Relaxed structures from a DFT study of TiHCl3 adsorbed on Al-terminated γ-TiAl(110)

They can include metastable forms and reference structures, such as a clean host or a free molecule. Learned potentials proposed many of the starting structures, and made any amorphous part.

A slab (Al48Cl3HTi37), relaxed in rev-vdW-DF2 with the first 48 atoms held:
89
Lattice="12.1905 0 0 -4.0635 11.2331 0 0 0 25" pbc="T T F"
Al 0 1.404 6
Al 4.064 1.404 6
Al 8.127 1.404 6
Al 0 4.212 6
Al 4.064 4.212 6
Al 8.127 4.212 6
Al 0 7.021 6
Al 4.064 7.021 6
Al 8.127 7.021 6
Al 0 9.829 6
Al 4.064 9.829 6
Al 8.127 9.829 6
Ti 2.032 0 7.404
Ti 6.095 0 7.404
Ti 10.159 0 7.404
Ti 2.032 2.808 7.404
Ti 6.095 2.808 7.404
Ti 10.159 2.808 7.404
Ti -2.032 5.617 7.404
Ti 2.032 5.617 7.404
Ti 6.095 5.617 7.404
Ti -2.032 8.425 7.404
Ti 2.032 8.425 7.404
Ti 6.095 8.425 7.404
Al 0 1.404 8.808
Al 4.064 1.404 8.808
Al 8.127 1.404 8.808
Al 0 4.212 8.808
Al 4.064 4.212 8.808
Al 8.127 4.212 8.808
Al 0 7.021 8.808
Al 4.064 7.021 8.808
Al 8.127 7.021 8.808
Al 0 9.829 8.808
Al 4.064 9.829 8.808
Al 8.127 9.829 8.808
Ti 2.032 0 10.212
Ti 6.095 0 10.212
Ti 10.159 0 10.212
Ti 2.032 2.808 10.212
Ti 6.095 2.808 10.212
Ti 10.159 2.808 10.212
Ti -2.032 5.617 10.212
Ti 2.032 5.617 10.212
Ti 6.095 5.617 10.212
Ti -2.032 8.425 10.212
Ti 2.032 8.425 10.212
Ti 6.095 8.425 10.212
Al -0.007 1.391 11.648
Al 4.066 1.418 11.637
Al 8.13 1.393 11.635
Al -0.002 4.21 11.628
Al 4.064 4.207 11.639
Al 8.129 4.215 11.618
Al 0.003 7.027 11.633
Al 4.065 7.02 11.627
Al 8.125 7.027 11.625
Al 0.004 9.824 11.633
Al 4.066 9.838 11.642
Al 8.124 9.837 11.638
Ti 2.084 0.008 13.047
Ti 6.06 0.006 13.05
Ti 10.159 2.792 13.023
Ti -2.029 5.618 13.024
Ti 2.028 5.614 13.035
Ti 6.098 5.623 13.032
Ti -2.042 8.44 13.048
Ti 1.993 2.796 13.071
Ti 6.136 2.803 13.064
Ti 2.059 8.435 13.06
Ti 6.09 8.445 13.061
Ti 6.077 11.217 13.155
Al 4.066 4.202 14.348
Al 8.133 4.238 14.33
Al 4.058 6.995 14.342
Al 8.134 7.014 14.337
Al 4.067 1.421 14.386
Al -0.011 4.224 14.355
Al -0.002 7.031 14.35
Al 0.004 9.823 14.388
Al 0.021 1.417 14.492
Al 8.081 1.431 14.466
Al 3.997 9.822 14.518
Al 8.209 9.81 14.463
Ti 10.216 0.033 15.877
H 11.591 1.246 16.098
Cl 8.827 1.764 16.746
Cl 4.462 9.702 16.8
Cl 7.838 9.814 16.803

A slab (Al48Cl3HTi37, net moment 0.4 μB), relaxed in rev-vdW-DF2 with the first 48 atoms held:
89
Lattice="12.1905 0 0 -4.0635 11.2331 0 0 0 25" pbc="T T F"
Al 0 1.404 6
Al 4.064 1.404 6
Al 8.127 1.404 6
Al 0 4.212 6
Al 4.064 4.212 6
Al 8.127 4.212 6
Al 0 7.021 6
Al 4.064 7.021 6
Al 8.127 7.021 6
Al 0 9.829 6
Al 4.064 9.829 6
Al 8.127 9.829 6
Ti 2.032 0 7.404
Ti 6.095 0 7.404
Ti 10.159 0 7.404
Ti 2.032 2.808 7.404
Ti 6.095 2.808 7.404
Ti 10.159 2.808 7.404
Ti -2.032 5.617 7.404
Ti 2.032 5.617 7.404
Ti 6.095 5.617 7.404
Ti -2.032 8.425 7.404
Ti 2.032 8.425 7.404
Ti 6.095 8.425 7.404
Al 0 1.404 8.808
Al 4.064 1.404 8.808
Al 8.127 1.404 8.808
Al 0 4.212 8.808
Al 4.064 4.212 8.808
Al 8.127 4.212 8.808
Al 0 7.021 8.808
Al 4.064 7.021 8.808
Al 8.127 7.021 8.808
Al 0 9.829 8.808
Al 4.064 9.829 8.808
Al 8.127 9.829 8.808
Ti 2.032 0 10.212
Ti 6.095 0 10.212
Ti 10.159 0 10.212
Ti 2.032 2.808 10.212
Ti 6.095 2.808 10.212
Ti 10.159 2.808 10.212
Ti -2.032 5.617 10.212
Ti 2.032 5.617 10.212
Ti 6.095 5.617 10.212
Ti -2.032 8.425 10.212
Ti 2.032 8.425 10.212
Ti 6.095 8.425 10.212
Al 0.004 1.415 11.631
Al 4.065 1.403 11.625
Al 8.121 1.391 11.633
Al 0.001 4.218 11.627
Al 4.066 4.218 11.628
Al 8.124 4.206 11.631
Al 4.072 7.032 11.642
Al 8.129 7.007 11.622
Al -0.007 9.819 11.632
Al 4.06 9.822 11.649
Al 8.134 9.844 11.618
Al -0.004 7.026 11.65
Ti 2.036 0.011 13.045
Ti 10.179 0.001 13.033
Ti 2.039 2.839 13.04
Ti 6.1 2.788 13.032
Ti 10.147 2.808 13.039
Ti 6.086 5.622 13.045
Ti -2.087 8.428 13.031
Ti 6.174 8.429 13.021
Ti 2.055 5.643 13.058
Ti 10.156 5.615 13.053
Ti 2.027 11.195 13.064
Ti 1.998 8.406 13.16
Al 4.05 1.427 14.33
Al -0.012 4.209 14.329
Al 0.008 1.419 14.35
Al 8.13 1.392 14.359
Al 4.089 4.212 14.354
Al 8.117 4.208 14.354
H 2.347 7.045 14.418
Al 8.126 7.008 14.379
Al 4.138 9.833 14.375
Al 8.138 9.846 14.37
Al -0.109 9.852 14.421
Al -0.198 7.019 14.533
Al 4.323 7.034 14.557
Ti 1.992 8.488 15.813
Cl 0.443 6.826 16.78
Cl 3.838 7.245 16.845
Cl 0.791 10.217 16.782
